Relaxed point defects in K3GaS3 (P21/c)

Each is one defect in a periodic cell, named by the atoms that it adds and removes. Nearby atoms may have rearranged, and its site needn't be the most stable one. Unless it was free, the lattice is the bulk crystal's, which may come from another functional.

Ga in place of one S atom (Ga9K24S23, charge -2, atomic moments summing to 0.4 μB), relaxed in r2SCAN:
56
Lattice="7.7238 -7.4939 0.0481 7.7238 7.4939 0.0481 0.2827 0 13.9521" pbc="T T T"
S 4.442 -1.371 0.845
S 12.177 -1.354 0.876
S 6.591 -5.674 1.049
S 6.602 1.833 1.075
Ga 4.505 0.982 1.158
Ga 12.214 1.024 1.169
K 9.382 3.602 1.355
K 9.297 -3.862 1.472
K 8.992 -0.137 1.627
K 1.261 -0.152 1.704
S 3.449 1.628 3.033
S 11.129 1.636 3.031
K 5.495 4.033 2.981
K 5.636 -3.481 3.114
K 13.724 -0.016 3.878
S 8.327 -1.946 3.953
S 8.326 5.186 3.976
K 6.211 0.364 4.099
K 10.322 -3.921 5.517
K 10.627 3.544 5.504
Ga 7.167 -2.873 5.848
K 2.271 -0.135 5.756
Ga 7.158 -5.386 5.893
S 5.055 -1.753 5.922
K 9.983 -0.158 5.886
Ga 7.245 4.637 5.878
S 12.841 -2.124 5.955
S 7.41 2.304 6.27
S 8.405 5.141 7.845
S 8.414 -2.24 7.854
Ga 8.417 -4.911 8.021
S 2.984 1.943 8.172
S 10.662 2.024 8.226
Ga 8.557 2.812 8.224
K 13.459 0.144 8.303
K 5.743 0.174 8.262
K 5.428 -3.491 8.569
K 5.29 3.913 8.618
K 1.829 -0.289 9.916
K 9.544 -0.32 9.977
S 7.472 2.204 10.118
S 7.444 -5.364 10.164
K 10.128 -4.041 10.944
S 4.57 -1.584 10.975
S 12.298 -1.6 11.002
K 10.251 3.458 11.078
K 6.733 0.189 12.381
K 14.459 0.175 12.429
K 6.395 -3.583 12.648
K 6.344 3.933 12.689
S 9.135 -1.802 12.942
Ga 11.226 -0.971 12.878
Ga 3.499 -0.942 12.855
S 9.128 5.709 12.974
S 3.565 1.404 13.165
S 11.273 1.384 13.176

Ga in place of one K atom (Ga9K23S24, charge +2), loosely relaxed in r2SCAN:
56
Lattice="7.7238 -7.4939 0.0481 7.7238 7.4939 0.0481 0.2827 0 13.9521" pbc="T T T"
S 4.457 -1.49 0.664
S 12.154 -1.486 0.86
S 6.627 -5.794 1.078
Ga 4.544 0.872 1.075
S 6.624 1.718 1.091
Ga 12.258 0.849 1.224
K 9.371 -4.009 1.274
K 9.375 3.475 1.348
K 1.26 -0.309 1.568
K 8.985 -0.285 1.649
K 5.487 -3.539 2.875
S 3.419 1.478 2.943
K 5.54 4.04 2.891
S 11.188 1.488 3.113
S 8.367 5.242 3.985
S 7.893 -1.998 4.082
K 13.968 0.235 4.07
K 6.192 0.604 4.159
K 10.34 -3.976 5.34
K 10.539 3.487 5.442
K 10.081 -0.231 5.605
K 2.173 -0.109 5.769
Ga 7.25 4.641 5.835
S 12.839 -2.135 5.872
Ga 7.169 -2.778 6.036
S 7.355 -5.108 6.076
S 7.639 2.334 6.372
S 5.057 -2.269 6.84
S 8.65 -2.23 7.726
S 8.285 5.321 7.82
Ga 8.356 -4.517 8.075
K 13.428 0.157 8.178
S 2.605 1.969 8.244
Ga 8.624 3.097 8.336
K 6.01 0.201 8.429
S 10.931 2.518 8.467
K 5.21 3.883 8.587
Ga 4.932 -3.433 8.861
S 6.701 -4.716 9.686
K 1.904 -0.491 9.886
K 9.687 -0.199 9.976
S 7.579 2.284 10.131
S 4.654 -1.815 10.647
K 10.181 -4.033 11.048
S 12.307 -1.601 10.964
K 10.221 3.327 11.381
K 6.807 0.153 12.334
K 14.394 0.276 12.31
Ga 3.496 -1.033 12.749
K 6.352 3.924 12.701
K 6.369 -3.568 12.752
S 9.121 5.748 12.815
S 9.126 -1.853 12.903
Ga 11.23 -1.038 12.874
S 3.728 1.268 12.957
S 11.301 1.29 13.273

Ga in place of one K atom (Ga9K23S24, charge +1, atomic moments summing to 0.7 μB), relaxed in r2SCAN:
56
Lattice="7.7238 -7.4939 0.0481 7.7238 7.4939 0.0481 0.2827 0 13.9521" pbc="T T T"
S 4.411 -1.425 0.796
S 12.153 -1.445 0.86
S 6.607 -5.731 1.099
S 6.613 1.74 1.147
Ga 4.52 0.923 1.162
Ga 12.246 0.896 1.213
K 9.374 -3.948 1.336
K 9.38 3.526 1.325
K 1.268 -0.229 1.591
K 8.992 -0.235 1.647
K 5.53 4.046 2.93
K 5.499 -3.479 2.975
S 3.427 1.534 3.047
S 11.176 1.521 3.103
S 8.134 -2.089 4.006
S 8.332 5.278 3.964
K 13.957 0.265 4.068
K 6.135 0.358 4.2
K 10.423 -3.963 5.396
K 10.463 3.498 5.381
K 10.098 -0.171 5.69
K 2.252 -0.14 5.736
Ga 7.246 4.658 5.831
Ga 7.264 -2.822 5.934
S 12.856 -2.064 5.909
S 7.418 -5.16 6.088
S 7.502 2.32 6.291
S 5.115 -2.217 6.397
S 8.622 -2.297 7.731
S 8.376 5.238 7.793
Ga 8.442 -4.606 8.087
K 13.413 0.135 8.214
S 2.74 1.927 8.208
Ga 8.607 2.968 8.235
S 10.858 2.283 8.258
K 5.782 0.138 8.429
K 5.252 3.891 8.597
Ga 4.979 -3.525 8.669
S 6.906 -4.914 9.755
K 1.796 -0.436 9.937
K 9.635 -0.26 9.958
S 7.569 2.222 10.072
S 4.581 -1.655 10.875
S 12.307 -1.607 10.973
K 10.117 -4.055 11.059
K 10.265 3.394 11.237
K 14.41 0.288 12.343
K 6.746 0.194 12.378
K 6.356 3.926 12.722
K 6.323 -3.523 12.758
Ga 3.489 -0.967 12.807
S 9.117 -1.809 12.903
Ga 11.226 -1.008 12.869
S 9.1 5.744 12.892
S 3.625 1.376 13.128
S 11.308 1.333 13.24
